Relaxed point defects in Cu2Tl3Li2In2NaS10 (C2)

Each is one defect in a periodic cell, named by the atoms that it adds and removes. Nearby atoms may have rearranged, and its site needn't be the most stable one. Unless it was free, the lattice is the bulk crystal's, which may come from another functional.

One Cu vacancy (Cu7In8Li8Na4S40Tl12), relaxed in r2SCAN:
79
Lattice="-11.2606 0 -0.0025 -16.8884 0 11.6162 -14.072 14.3225 17.4267" pbc="T T T"
S -6.97 1.345 4.531
S -12.666 1.368 4.559
Cu -16.87 0.033 5.777
Cu -11.278 0.034 5.833
Cu -14.073 2.724 5.805
S -9.917 1.345 7.08
S -15.482 1.368 7.051
S -18.415 4.124 7.155
S -12.821 4.124 7.163
Tl -16.912 2.829 8.676
Tl -11.266 2.753 8.691
Li -14.078 5.506 8.717
Li -8.421 5.49 8.684
S -18.308 6.89 10.116
S -12.679 6.893 10.117
S -20.981 4.105 10.248
S -18.28 1.37 10.34
S -15.334 4.095 10.274
S -23.937 1.372 10.382
Cu -22.519 0.045 11.613
Cu -16.889 0.054 11.614
Cu -25.34 2.71 11.64
Cu -19.698 2.71 11.586
In -22.519 5.518 11.613
In -16.888 5.516 11.614
In -19.693 8.301 11.617
In -14.083 8.301 11.611
S -21.1 1.372 12.844
S -26.758 1.37 12.885
S -24.056 4.105 12.978
S -18.444 4.096 12.954
S -21.097 6.894 13.11
S -15.469 6.89 13.112
S -18.244 9.69 13.061
S -12.627 9.667 13.068
Tl -28.126 2.83 14.549
Tl -22.512 2.754 14.538
Li -25.357 5.491 14.545
Li -19.7 5.507 14.511
Li -22.518 8.287 14.526
Li -16.888 8.293 14.519
Na -19.691 11.335 14.527
Na -14.078 11.327 14.515
S -23.924 6.886 15.929
S -18.326 6.914 15.917
S -26.78 9.677 15.974
S -21.162 9.695 15.973
S -26.622 4.124 16.07
S -20.955 4.124 16.066
S -24.039 12.963 16.143
S -18.378 12.964 16.151
In -28.15 5.516 17.386
In -25.332 8.283 17.422
In -19.702 8.322 17.423
Tl -22.53 11.302 17.426
Tl -16.873 11.302 17.421
In -22.515 5.516 17.458
S -26.626 12.963 18.701
S -21.026 12.964 18.696
S -32.338 6.914 18.927
S -26.74 6.886 18.916
S -29.503 9.696 18.871
S -23.885 9.677 18.87
Li -33.777 8.293 20.325
Li -28.147 8.287 20.318
Na -30.974 11.335 20.317
Na -25.325 11.328 20.333
Tl -28.141 14.276 20.324
Tl -22.481 14.31 20.36
S -32.421 9.69 21.784
S -26.777 9.667 21.779
S -29.635 12.938 21.948
S -24.028 12.972 21.951
Tl -33.776 11.321 23.231
Tl -28.146 11.27 23.232
S -26.657 12.938 24.516
S -32.264 12.972 24.513
Tl -33.813 14.31 26.103
Tl -28.152 14.276 26.14
